Relaxed structures from a DFT study of Al on Zr's site paired with one Zr vacancy in Al3Zr (I4/mmm)

They can include metastable forms and reference structures, such as a clean host or a free molecule. Learned potentials proposed many of the starting structures, and made any amorphous part.

A periodic cell (Al97Zr30), relaxed in r2SCAN:
127
Lattice="8.0032 -8.0032 0 -8.0032 -8.0032 0 0 0 -17.2244" pbc="T T T"
Al 0.003 -5.993 -17.219
Zr 0.002 -16.001 -15.198
Zr -3.996 -11.999 -15.198
Zr 0 -11.998 -15.214
Zr 4.002 -12 -15.203
Zr -4.001 -8 -15.2
Zr 0 -7.999 -15.202
Zr 4.006 -7.996 -15.197
Zr 0.002 -3.996 -15.182
Al -1.997 -13.999 -15.058
Al 1.999 -13.999 -15.071
Al -1.998 -10 -15.07
Al 2.001 -9.999 -15.078
Al -6 -10 -15.048
Al 6.005 -9.999 -15.036
Al -1.999 -5.997 -15.041
Al 2.003 -5.995 -15.038
Al -0.003 -14.003 -12.929
Al -2.001 -12.005 -12.928
Al 1.998 -12.003 -12.948
Al -4.002 -9.998 -12.922
Al -0.002 -9.998 -12.949
Al 4.003 -9.996 -12.931
Al -6.005 -8 -12.922
Al -2.006 -7.996 -12.928
Al 2.005 -7.995 -12.933
Al 6.005 -7.995 -12.91
Al -4.004 -6.002 -12.925
Al -0.002 -5.997 -12.912
Al 4.009 -5.998 -12.911
Al -2.001 -4.002 -12.91
Al 2.002 -3.997 -12.906
Al 0.001 -2 -12.906
Al 0.003 -15.996 -10.76
Al -3.991 -11.997 -10.754
Al 0.009 -11.985 -10.768
Al 3.978 -12.008 -10.762
Zr 2.015 -9.989 -10.751
Al -0.006 -8.022 -10.769
Al 4.003 -8 -10.76
Al -0.004 -4.006 -10.764
Zr -1.994 -14 -10.65
Zr 1.991 -14.009 -10.7
Zr -2.017 -9.998 -10.708
Al -4.01 -7.998 -10.716
Zr 1.996 -2.002 -10.655
Zr -2.009 -6.003 -10.645
Zr 2.001 -6 -10.644
Zr -2.002 -2.003 -10.639
Al 1.955 -11.96 -8.558
Al -3.939 -10.009 -8.561
Al 0.026 -10.023 -8.604
Al 3.912 -10.031 -8.597
Al -1.995 -8.081 -8.577
Al 1.98 -8.086 -8.601
Al 6.008 -8.002 -8.607
Al -6.02 -7.93 -8.551
Al -0.01 -6.056 -8.607
Al -4.098 -5.985 -8.559
Al 4.007 -5.994 -8.607
Al -2.027 -4.024 -8.602
Al 1.999 -4.01 -8.61
Al -0.001 -2.004 -8.603
Al 0.072 -13.914 -8.519
Al -1.915 -11.909 -8.508
Zr 5.975 -6.051 -6.56
Zr -1.988 -6.029 -6.562
Zr 1.978 -6.023 -6.574
Zr 1.974 -2.051 -6.563
Zr -2.018 -2.032 -6.567
Al -3.977 -12.012 -6.467
Al 3.915 -12.04 -6.498
Al -7.993 -8.003 -6.461
Al -4.072 -7.954 -6.491
Al 4.005 -7.992 -6.486
Al 0.011 -8.21 -6.428
Al -0.019 -4.039 -6.422
Al 1.959 -13.989 -6.325
Al -2.132 -9.895 -6.31
Al 2.201 -9.873 -6.286
Zr 0.101 -11.724 -6.213
Al -0.045 -14.026 -4.316
Al -2.078 -12.02 -4.297
Al -4.063 -9.991 -4.299
Al 4.095 -9.973 -4.251
Al -6.009 -8.026 -4.321
Al -1.995 -7.973 -4.277
Al 2.003 -7.968 -4.259
Al 6.006 -8.01 -4.307
Al -3.948 -6.02 -4.302
Al 0 -6.041 -4.298
Al 3.987 -6.014 -4.309
Al -1.985 -4.02 -4.298
Al 1.984 -4.025 -4.302
Al -0.009 -2.022 -4.303
Al 2.126 -11.98 -4.229
Al -1.964 -9.99 -2.234
Al 1.98 -9.979 -2.214
Al -5.984 -6.008 -2.172
Al -2.001 -5.99 -2.163
Al 2.011 -5.984 -2.155
Al 5.994 -6.003 -2.181
Al -1.983 -1.993 -2.152
Al 1.995 -2.002 -2.171
Zr 0.008 -15.995 -2.067
Zr -3.993 -11.989 -2.058
Zr 0.012 -12.016 -2.14
Zr 4.008 -11.99 -2.055
Zr -4.001 -8.006 -2.053
Zr 0.004 -7.964 -2.036
Zr 4.011 -7.995 -2.03
Zr 0.004 -3.997 -2.021
Al 0.005 -10.006 -0.051
Al 0.004 -13.99 -0.031
Al -1.985 -11.995 -0.036
Al 1.993 -11.994 -0.031
Al -3.99 -10 -0.016
Al 3.99 -9.997 -0.009
Al -6 -8.001 -0.013
Al -1.996 -8.005 -0.015
Al 2.001 -8.001 -0.01
Al 6.01 -7.992 -0.007
Al -4.002 -5.999 -0.012
Al 4.012 -5.992 -0.008
Al -1.998 -3.993 0.001
Al 2.006 -3.989 0
Al 0.009 -1.993 0.001

A periodic cell (Al97Zr30), relaxed in r2SCAN:
127
Lattice="8.0032 -8.0032 0 -8.0032 -8.0032 0 0 0 -17.2244" pbc="T T T"
Al -0.002 -14.02 -17.214
Al 0.004 -1.995 -17.216
Zr 0.005 -12.011 -15.186
Zr -8.001 -8.004 -15.18
Zr -3.996 -8.002 -15.179
Zr 0.006 -8.005 -15.154
Zr 4.006 -8.004 -15.173
Zr -3.999 -4.004 -15.207
Zr 0.006 -3.999 -15.189
Zr 4.002 -4.004 -15.212
Al -5.997 -10.003 -15.056
Al -1.99 -9.998 -15.085
Al 1.997 -9.998 -15.071
Al -1.987 -6.01 -15.073
Al 1.998 -6.013 -15.057
Al -5.997 -6.005 -15.05
Al 6.004 -6.005 -15.041
Al -1.998 -2.002 -15.045
Al 0.007 -14.002 -12.909
Al -1.999 -12.005 -12.923
Al 2.006 -12.001 -12.921
Al -4.001 -9.999 -12.925
Al 0.006 -10.002 -12.924
Al 4.003 -10 -12.92
Al -5.996 -7.996 -12.913
Al -1.997 -7.995 -12.915
Al 2.007 -7.997 -12.917
Al 6.003 -7.998 -12.913
Al -3.997 -5.998 -12.913
Al 0.004 -5.996 -12.908
Al 4.004 -6.001 -12.914
Al -1.994 -3.996 -12.912
Al 2.004 -3.998 -12.912
Al 0.007 -1.994 -12.911
Al 0.008 -15.995 -10.767
Al -3.991 -11.992 -10.768
Al 0.002 -11.982 -10.75
Al 3.997 -11.985 -10.752
Al -3.99 -7.998 -10.759
Al 0.004 -8.01 -10.754
Al 3.997 -7.998 -10.771
Al 0.006 -3.99 -10.778
Zr -5.996 -9.991 -10.659
Zr -2.005 -9.998 -10.685
Zr 2.009 -9.99 -10.697
Zr 6.007 -9.992 -10.652
Zr 2.003 -5.99 -10.652
Zr -1.995 -14.002 -10.637
Zr 2.006 -13.993 -10.639
Zr -1.995 -5.992 -10.634
Al 0.004 -13.962 -8.586
Al -1.994 -11.935 -8.567
Al 1.982 -11.918 -8.566
Al -3.934 -9.989 -8.572
Al -0.007 -10 -8.571
Al 3.937 -9.984 -8.552
Al -1.987 -8.064 -8.561
Al 1.987 -8.056 -8.57
Al -5.976 -7.987 -8.595
Al 5.995 -8.006 -8.612
Al -3.999 -5.984 -8.586
Al 0.004 -6.005 -8.599
Al 4.001 -6.008 -8.602
Al -2.011 -3.98 -8.608
Al 2.026 -3.984 -8.606
Al 0.018 -1.989 -8.622
Zr -5.991 -9.986 -6.571
Al -0.044 -8.097 -6.598
Zr -2.007 -5.97 -6.57
Zr 5.99 -6.033 -6.585
Zr 2.008 -5.943 -6.582
Zr -1.943 -1.985 -6.587
Zr 2.007 -13.972 -6.549
Al -3.881 -11.905 -6.459
Al -0.174 -11.941 -6.462
Al 3.993 -11.936 -6.455
Al -3.903 -8.073 -6.465
Al 3.909 -8.096 -6.44
Al -7.981 -7.98 -6.431
Al 0.006 -3.979 -6.44
Al 1.823 -10.193 -6.344
Zr 1.782 -8.104 -4.364
Al -1.953 -7.97 -4.361
Al -0.002 -14.021 -4.313
Al -2.049 -12.101 -4.309
Al -0.146 -10.181 -4.315
Al -3.992 -10.01 -4.316
Al 4.027 -10.005 -4.32
Al -5.97 -7.987 -4.312
Al 6.001 -8.003 -4.329
Al 3.946 -6.054 -4.317
Al -3.985 -5.988 -4.31
Al -0.023 -5.858 -4.296
Al -2.014 -3.975 -4.306
Al 2.03 -3.993 -4.293
Al 0.017 -1.985 -4.302
Al 1.995 -12.059 -4.241
Al -5.983 -9.994 -2.199
Al -1.986 -10.039 -2.18
Al 5.999 -10.006 -2.19
Al -0.126 -7.991 -2.23
Al 1.931 -6.053 -2.194
Al -5.983 -6.026 -2.152
Al -1.974 -5.978 -2.181
Al 5.98 -6.023 -2.2
Al 1.906 -9.974 -2.133
Zr -3.964 -8.012 -2.068
Zr -0.024 -12.082 -2.028
Zr 4.011 -8.027 -2.046
Zr -4.001 -4.008 -2.034
Zr 3.995 -4.003 -2.041
Zr -0.003 -3.943 -2.024
Zr 0.005 -0.006 -2.025
Al 0.002 -9.963 -0.053
Al 0.01 -6.061 -0.062
Al -1.996 -12.002 -0.009
Al 1.991 -12.011 -0.009
Al -3.978 -9.993 -0.019
Al 3.977 -9.999 -0.011
Al -5.984 -8.007 -0.002
Al -1.934 -8.01 -0.037
Al 1.95 -8.009 -0.033
Al 5.99 -8.011 -0.002
Al -3.974 -6.019 -0.016
Al 3.975 -6.023 -0.016
Al -1.992 -4.014 -0.01
Al 1.995 -4.005 -0.014

A periodic cell (Al97Zr30), relaxed in r2SCAN:
127
Lattice="8.0032 -8.0032 0 -8.0032 -8.0032 0 0 0 -17.2244" pbc="T T T"
Zr -3.987 -12.002 -15.179
Zr -0.01 -12.006 -15.183
Zr 3.999 -11.997 -15.202
Zr -3.987 -8.005 -15.179
Zr -0.01 -8.001 -15.183
Zr 3.999 -8.011 -15.202
Zr 0.004 -3.994 -15.202
Zr 0.004 -0.007 -15.202
Al -2 -2.001 -15.051
Al -5.989 -10.004 -15.026
Al -1.995 -10.004 -14.979
Al 1.986 -10.004 -15.038
Al -6.001 -6.003 -15.048
Al -1.998 -5.993 -15.02
Al 2.002 -6.002 -15.048
Al 6.005 -6.012 -15.02
Al 0.013 -14.025 -12.907
Al -1.988 -12.047 -12.894
Al 1.98 -12.023 -12.912
Al -3.985 -10.004 -12.892
Al 0.002 -10.004 -12.89
Al 3.988 -10.004 -12.923
Al -5.978 -8.003 -12.909
Al -1.988 -7.96 -12.895
Al 1.98 -7.985 -12.912
Al 6.007 -8.017 -12.927
Al -4.004 -5.992 -12.912
Al 0.013 -5.983 -12.907
Al 4 -6.013 -12.912
Al -1.997 -3.987 -12.927
Al 2.025 -4.002 -12.909
Al 0.021 -2.001 -12.921
Al 3.975 -11.997 -10.762
Al -7.971 -8.026 -10.785
Al 3.975 -8.011 -10.761
Al 0.032 -3.979 -10.785
Al -3.852 -11.927 -10.738
Al -0.098 -11.945 -10.67
Zr -5.944 -10.004 -10.661
Zr 1.987 -10.004 -10.717
Al -3.852 -8.081 -10.738
Al -0.098 -8.062 -10.672
Zr 6.003 -6.075 -10.67
Zr -5.99 -6.03 -10.664
Zr 2.014 -5.974 -10.664
Zr -2.001 -5.929 -10.67
Zr -1.996 -2.001 -10.669
Al 0.003 -14.001 -8.609
Al -2.004 -12.077 -8.57
Al 1.954 -11.963 -8.576
Al -3.729 -10.004 -8.615
Al 3.896 -10.004 -8.588
Al -5.931 -8.025 -8.632
Al 1.955 -8.044 -8.577
Al 5.991 -8.041 -8.62
Al -2.005 -7.931 -8.569
Al -3.995 -5.978 -8.619
Al 0.003 -6.008 -8.609
Al 4.008 -6.026 -8.619
Al -2.012 -3.963 -8.621
Al 2.072 -3.979 -8.632
Al 0.037 -2 -8.629
Zr -0.145 -10.003 -8.421
Zr -5.958 -10.004 -6.585
Zr 5.997 -10.004 -6.584
Zr -5.987 -6.065 -6.575
Zr 2.016 -5.94 -6.575
Al -0.032 -12.055 -6.47
Al -3.934 -12.007 -6.482
Al 3.914 -11.949 -6.501
Al 3.917 -8.058 -6.501
Al -3.932 -8.002 -6.482
Al -0.038 -7.952 -6.467
Zr 5.976 -6.116 -6.546
Zr -2.028 -5.888 -6.546
Al 0.017 -3.966 -6.453
Al 0.017 -0.035 -6.453
Al 1.876 -9.998 -6.35
Al -1.996 -10.009 -6.303
Al 0 -14.057 -4.332
Al -2.014 -12.079 -4.319
Al 1.986 -12.059 -4.333
Al -4.01 -10.004 -4.303
Al -0.02 -10.004 -4.288
Al 4 -10.004 -4.319
Al -5.991 -8.011 -4.319
Al 5.999 -8.023 -4.317
Al -2.015 -7.93 -4.32
Al 1.986 -7.947 -4.332
Al -4.007 -5.986 -4.325
Al 0 -5.95 -4.332
Al 3.996 -6.018 -4.324
Al -2.005 -3.982 -4.317
Al 2.012 -3.994 -4.319
Al 0.013 -2.001 -4.307
Al -5.995 -10.004 -2.164
Al -2.002 -10.004 -2.151
Al 1.988 -10.004 -2.161
Al -6.006 -6.011 -2.184
Al -2.001 -5.986 -2.178
Al 1.997 -5.993 -2.183
Al 6.003 -6.018 -2.177
Al -2.002 -2.001 -2.182
Zr -3.992 -12.004 -2.057
Zr -0.007 -12.006 -2.077
Zr 3.99 -11.997 -2.064
Zr -3.992 -8.004 -2.057
Zr -0.007 -8.002 -2.077
Zr 3.991 -8.011 -2.064
Zr 0.004 -3.991 -2.032
Zr 0.004 -0.01 -2.032
Al 0 -14.005 -0.009
Al -1.998 -12.005 -0.004
Al 1.991 -12.002 -0.011
Al -3.991 -10.004 0.001
Al -0.003 -10.004 -0.006
Al 3.989 -10.004 -0.015
Al -5.992 -8.003 -0.003
Al -1.998 -8.003 -0.004
Al 1.991 -8.005 -0.011
Al 5.999 -8.005 -0.009
Al -4.003 -6 -0.008
Al 0 -6.003 -0.009
Al 4 -6.005 -0.008
Al -2.004 -3.999 -0.009
Al 2.011 -4.001 -0.002
Al 0.007 -2.001 -0.001

A periodic cell (Al97Zr30), relaxed in r2SCAN:
127
Lattice="8.0032 -8.0032 0 -8.0032 -8.0032 0 0 0 -17.2244" pbc="T T T"
Zr -3.999 -11.996 -15.194
Zr 0.002 -11.995 -15.178
Zr 4 -11.989 -15.166
Zr -7.99 -7.993 -15.193
Zr -4.002 -7.992 -15.196
Zr 0.003 -7.996 -15.191
Zr 4.002 -8.003 -15.177
Zr 0.008 -3.991 -15.194
Al -1.999 -14.003 -15.054
Al 2.005 -13.998 -15.051
Al -2.006 -9.994 -15.079
Al 2.001 -9.995 -15.065
Al -2 -5.989 -15.061
Al 2.007 -5.994 -15.055
Al -5.996 -9.996 -15.047
Al -1.988 -1.988 -15.039
Al -0.061 -10.016 -12.959
Al 2.024 -7.95 -12.953
Al -0.007 -14.005 -12.898
Al -2.019 -12.013 -12.918
Al 1.992 -12.026 -12.925
Al -3.997 -9.992 -12.921
Al 4.033 -9.99 -12.897
Al -5.993 -7.976 -12.907
Al -2.034 -7.97 -12.938
Al 6.014 -7.995 -12.902
Al -4.001 -5.974 -12.897
Al -0.008 -5.96 -12.928
Al 4.015 -6.01 -12.902
Al -1.989 -3.988 -12.907
Al 2.012 -3.991 -12.912
Al 0.019 -1.982 -12.92
Al -0.002 -7.968 -10.959
Al 1.889 -10.076 -10.923
Al -7.978 -7.981 -10.763
Al 0.013 -3.993 -10.755
Al -3.982 -12.005 -10.746
Al -0.054 -12.005 -10.732
Al 4 -11.936 -10.733
Zr -5.981 -9.986 -10.654
Zr -2.007 -9.984 -10.7
Al 3.912 -8.119 -10.667
Al -3.991 -7.975 -10.746
Zr 5.979 -6.05 -10.655
Zr -2.017 -5.966 -10.667
Zr 2.004 -5.974 -10.681
Zr -1.933 -1.998 -10.681
Zr 1.996 -13.947 -10.619
Zr 1.71 -8.395 -8.661
Al -0.013 -13.939 -8.582
Al -2.111 -12.046 -8.58
Al -3.898 -9.98 -8.557
Al 4.012 -9.995 -8.632
Al -5.98 -7.973 -8.605
Al -1.94 -8.018 -8.574
Al 6.022 -8.035 -8.61
Al 3.932 -6.172 -8.605
Al 0.002 -5.98 -8.617
Al -4.009 -5.927 -8.601
Al -2.008 -3.96 -8.614
Al 2.049 -4.006 -8.607
Al 0.035 -2 -8.614
Al 1.935 -11.71 -8.541
Al -0.333 -10.186 -8.347
Zr 2.015 -13.985 -6.564
Zr -5.989 -9.996 -6.574
Al 3.883 -8.167 -6.56
Zr 5.974 -6.076 -6.557
Zr 1.985 -6.03 -6.555
Zr -2.023 -5.943 -6.565
Al -3.977 -12.018 -6.497
Al 3.907 -11.86 -6.476
Al -3.935 -8.019 -6.481
Al 0.018 -4.009 -6.46
Zr -1.93 -2.003 -6.544
Al 0.008 -11.984 -6.373
Al -0.053 -8.108 -6.385
Al -7.975 -7.991 -6.438
Al -1.997 -10.108 -6.227
Al 0.009 -14.035 -4.306
Al -2.011 -12.093 -4.291
Al 2.008 -12.018 -4.329
Al -4.025 -10.007 -4.304
Al 0.027 -10.03 -4.295
Al 4.034 -10.001 -4.326
Al -5.981 -7.985 -4.318
Al -2.008 -7.953 -4.32
Al 2.004 -8.009 -4.342
Al 6.009 -8.008 -4.31
Al -3.998 -5.981 -4.328
Al 0.002 -5.997 -4.317
Al 3.998 -6.046 -4.332
Al -1.986 -3.999 -4.309
Al 2.01 -4.016 -4.327
Al 0.027 -1.997 -4.298
Al -5.998 -10.003 -2.175
Al -1.996 -10.008 -2.199
Al 2.008 -10.005 -2.211
Al -5.992 -5.998 -2.187
Al -1.994 -5.992 -2.18
Al 2.008 -6.011 -2.196
Al 6.006 -6.017 -2.165
Al -1.99 -1.999 -2.2
Zr -3.998 -12.005 -2.053
Zr 0.005 -12.003 -2.051
Zr 0.006 -8.009 -2.056
Zr 4.003 -11.994 -2.046
Zr -7.99 -8.004 -2.024
Zr -3.992 -8.006 -2.049
Zr 4.003 -8.014 -2.043
Zr 0.014 -3.999 -2.031
Al 0.004 -13.999 -0.001
Al -1.998 -12.004 -0.007
Al 2.006 -11.994 -0.003
Al -3.994 -10.002 -0.011
Al 0.004 -10.002 -0.008
Al 4.008 -10.002 -0.002
Al -5.993 -7.998 -0.004
Al -1.996 -8 -0.01
Al 2.004 -8.007 -0.009
Al 6.007 -8.004 0.001
Al -3.994 -5.992 -0.005
Al 0.007 -6 -0.007
Al 4.004 -6.004 -0.005
Al -1.997 -3.992 -0.002
Al 2.008 -4 -0.007
Al 0.004 -1.995 0

A periodic cell (Al97Zr30), relaxed in r2SCAN:
127
Lattice="8.0032 -8.0032 0 -8.0032 -8.0032 0 0 0 -17.2244" pbc="T T T"
Al -2.003 -12.001 -17.222
Al -4 -10.005 -17.218
Al -5.998 -8.002 -17.22
Al 2.013 -3.997 -17.222
Al 0.005 -2 -17.221
Zr -3.984 -11.995 -15.155
Zr -0.002 -11.999 -15.177
Zr -7.997 -8.005 -15.19
Zr -3.995 -7.995 -15.172
Zr 0.007 -7.996 -15.194
Zr 4.014 -8.004 -15.206
Zr -3.994 -4.001 -15.2
Zr 0.01 -4 -15.193
Al -1.993 -9.997 -15.053
Al 2.009 -10.004 -15.069
Al -1.993 -5.99 -15.059
Al -1.99 -14.01 -15.029
Al 2.001 -14 -15.042
Al -5.999 -10.002 -15.047
Al 2.016 -5.998 -15.049
Al -1.993 -2.002 -15.041
Al 0.053 -10.029 -12.951
Al -2.018 -7.941 -12.953
Al 0.009 -13.999 -12.89
Al -1.975 -12.018 -12.869
Al 1.999 -12.008 -12.906
Al -4.03 -9.991 -12.914
Al 4.009 -10.011 -12.929
Al -6.01 -7.989 -12.896
Al 2.044 -7.993 -12.938
Al 6.021 -8.009 -12.918
Al -4.006 -5.986 -12.899
Al 0.022 -5.977 -12.919
Al 4.016 -6.005 -12.895
Al -1.986 -4.018 -12.908
Al 2.021 -4.009 -12.891
Al 0.02 -2.012 -12.909
Al 0.032 -8.025 -10.969
Al -2.054 -9.854 -10.902
Al -7.989 -8.01 -10.772
Al -4.027 -7.988 -10.754
Al 4.01 -8.021 -10.753
Al -4.005 -4.008 -10.751
Al 0.015 -4.037 -10.755
Al -3.937 -11.995 -10.711
Zr 2.036 -9.991 -10.735
Zr 2.033 -5.998 -10.663
Zr 6.011 -6.046 -10.655
Zr -1.979 -2.027 -10.662
Zr 1.965 -13.969 -10.629
Al -0.113 -11.836 -10.578
Zr -5.98 -10.014 -10.649
Zr -1.987 -6.046 -10.635
Al -0.037 -13.99 -8.595
Al -1.997 -11.94 -8.587
Al 1.841 -11.807 -8.555
Al 3.951 -10.037 -8.596
Al -3.77 -9.906 -8.594
Al 2.05 -8.107 -8.583
Al -5.995 -8.005 -8.613
Al 5.993 -8.037 -8.614
Al -0.015 -6.193 -8.598
Al -4.016 -6.007 -8.606
Al 4.019 -6.011 -8.611
Al -1.986 -4.047 -8.613
Al 2.059 -4.003 -8.617
Al 0.025 -2.017 -8.623
Zr -0.578 -9.407 -8.505
Zr 1.961 -13.99 -6.59
Al -0.15 -11.889 -6.582
Zr 5.979 -6.076 -6.552
Zr -2.015 -6.016 -6.566
Zr 2.032 -5.982 -6.562
Zr -1.969 -2.028 -6.58
Zr 1.999 -2.015 -6.575
Al -3.945 -11.996 -6.501
Al 3.918 -11.935 -6.505
Al 3.94 -8.099 -6.508
Al -4.023 -7.996 -6.465
Al 0 -4.037 -6.472
Al 1.793 -9.982 -6.425
Al 0.002 -0.01 -6.446
Al -2.098 -9.887 -6.229
Al 0.003 -7.975 -6.13
Al 1.957 -12.033 -4.354
Al -0.012 -14.018 -4.332
Al -2.004 -12.057 -4.332
Al -0.027 -10.055 -4.259
Al -4.056 -9.991 -4.284
Al 4.01 -10.018 -4.346
Al -6.019 -7.99 -4.318
Al 2.041 -7.962 -4.306
Al 6.007 -8.014 -4.318
Al -2.081 -7.915 -4.251
Al -4.025 -5.964 -4.333
Al 4.008 -6.009 -4.333
Al -0.005 -5.932 -4.302
Al -2.007 -4.016 -4.329
Al 2.012 -4.007 -4.325
Al 0.006 -2.012 -4.307
Al 1.992 -14.004 -2.188
Al 1.993 -10.01 -2.169
Al -2.009 -5.985 -2.154
Al 2.006 -5.995 -2.187
Al 6.001 -6.016 -2.177
Al -1.998 -2.004 -2.201
Al 1.997 -2 -2.155
Zr -3.995 -11.997 -2.059
Zr -0.013 -12.005 -2.06
Zr 3.993 -11.996 -2.064
Al -2.011 -10 -2.142
Zr -0.005 -8.003 -2.064
Zr 3.996 -8.014 -2.063
Zr -4.006 -7.998 -2.04
Zr 0.005 -3.998 -2.031
Zr 0.002 -0.006 -2.029
Al -0.004 -14.003 -0.001
Al 1.996 -11.999 -0.01
Al -0.001 -10.002 -0.005
Al 4.005 -10.003 -0.016
Al -1.999 -8.004 -0.002
Al 2.002 -8.007 -0.015
Al 6.005 -8.006 -0.006
Al -4.007 -5.997 -0.005
Al 0.007 -6 -0.008
Al 4.01 -5.998 -0.006
Al -2 -3.99 -0.007

A periodic cell (Al97Zr30), relaxed in r2SCAN:
127
Lattice="8.0032 -8.0032 0 -8.0032 -8.0032 0 0 0 -17.2244" pbc="T T T"
Al -0.01 -14.027 -17.214
Al -0.004 -1.994 -17.216
Zr 0.001 -12.012 -15.196
Zr 3.996 -12.006 -15.209
Zr -4 -8.003 -15.184
Zr 0.003 -8.006 -15.152
Zr 3.997 -8.008 -15.179
Zr 0.003 -4.005 -15.192
Zr 3.996 -4.01 -15.216
Zr -0.003 -0.005 -15.179
Al -1.994 -10.001 -15.094
Al 1.991 -9.999 -15.072
Al -1.992 -6.01 -15.073
Al 1.994 -6.016 -15.063
Al 2.001 -2.003 -15.057
Al -6.003 -6.008 -15.047
Al 5.997 -6.009 -15.044
Al -2.004 -2.005 -15.047
Al 0.003 -14.007 -12.912
Al -2 -12.011 -12.933
Al 1.999 -12.004 -12.917
Al -4.001 -10.002 -12.934
Al -0.001 -10.007 -12.93
Al 3.998 -10.005 -12.918
Al -5.997 -7.999 -12.914
Al -2.001 -7.998 -12.923
Al 2.003 -8.002 -12.91
Al 5.996 -8.005 -12.914
Al -3.999 -5.997 -12.911
Al 0.003 -5.996 -12.905
Al 3.996 -6.005 -12.914
Al -1.997 -4 -12.915
Al 2 -4 -12.918
Al 0.004 -2.001 -12.914
Al -3.993 -12 -10.773
Al -7.996 -7.997 -10.774
Al 0.013 -3.999 -10.764
Al -0.006 -11.983 -10.737
Al 3.996 -11.985 -10.741
Zr -5.992 -9.993 -10.667
Zr -2.007 -10.002 -10.719
Zr 1.996 -9.985 -10.67
Al -3.986 -7.999 -10.745
Al -0.005 -8.01 -10.747
Al 3.995 -8.01 -10.749
Zr -1.993 -1.999 -10.655
Zr 2.006 -13.995 -10.633
Zr -1.993 -5.991 -10.636
Zr 2 -6.005 -10.631
Zr 6.004 -6.011 -10.648
Al -0.005 -13.974 -8.594
Al -2.002 -11.938 -8.581
Al 1.986 -11.926 -8.578
Al -3.91 -9.975 -8.574
Al -0.045 -10.025 -8.552
Al 3.945 -9.984 -8.56
Al -1.965 -8.066 -8.576
Al -5.97 -7.989 -8.599
Al 5.997 -8.013 -8.62
Al -3.983 -5.985 -8.576
Al 0.021 -6.026 -8.573
Al 4.008 -6.012 -8.611
Al -2.009 -3.991 -8.596
Al 2.049 -3.966 -8.619
Al 0.02 -1.989 -8.627
Al 1.924 -8.086 -8.431
Zr 2.002 -13.959 -6.551
Zr -6 -9.975 -6.573
Zr 5.984 -6.059 -6.584
Zr 2.06 -5.859 -6.586
Zr -1.95 -1.976 -6.588
Al -0.161 -11.982 -6.473
Al -3.857 -11.888 -6.471
Al -3.941 -8.02 -6.456
Zr -1.961 -5.999 -6.544
Al 0.004 -3.974 -6.46
Al 0.021 -15.982 -6.436
Al 4.026 -11.961 -6.444
Al 1.892 -10.276 -6.351
Al -1.794 -9.776 -6.351
Al 3.892 -8.08 -6.427
Zr 1.611 -8.077 -4.562
Al -0.011 -14.04 -4.309
Al -2.061 -12.126 -4.314
Al -3.981 -9.989 -4.309
Al 3.968 -9.965 -4.326
Al -5.974 -7.986 -4.306
Al -1.887 -7.959 -4.276
Al 5.998 -8.008 -4.324
Al 3.916 -6.093 -4.326
Al -3.96 -6.008 -4.302
Al -0.031 -5.786 -4.292
Al -2.031 -3.957 -4.308
Al 2.047 -3.961 -4.308
Al 0.013 -1.983 -4.306
Al 2.014 -12.111 -4.229
Al -0.108 -10.243 -4.227
Al 1.931 -6.053 -2.257
Al -5.988 -9.996 -2.189
Al 1.909 -9.963 -2.217
Al 5.984 -9.997 -2.201
Al -0.045 -7.974 -2.207
Al 5.964 -6.039 -2.2
Al -1.976 -10.025 -2.138
Zr -3.968 -8.013 -2.068
Zr 3.988 -8.026 -2.056
Al -5.984 -6.034 -2.15
Al -1.974 -5.978 -2.148
Zr -0.029 -12.095 -2.034
Zr 3.991 -12.008 -2.037
Zr 3.99 -4.008 -2.045
Zr -0.009 -3.94 -2.026
Zr 0.002 -0.009 -2.024
Al 0.007 -9.961 -0.065
Al 0.011 -6.058 -0.064
Al -2.005 -12.008 -0.014
Al 1.987 -12.009 -0.018
Al -3.984 -9.997 -0.022
Al 3.966 -9.996 -0.022
Al -5.991 -8.014 0
Al -1.933 -8.009 -0.04
Al 1.945 -8.011 -0.042
Al 5.982 -8.015 -0.006
Al -3.978 -6.019 -0.016
Al 3.965 -6.026 -0.027
Al -2 -4.01 -0.011
Al 1.991 -4.008 -0.022
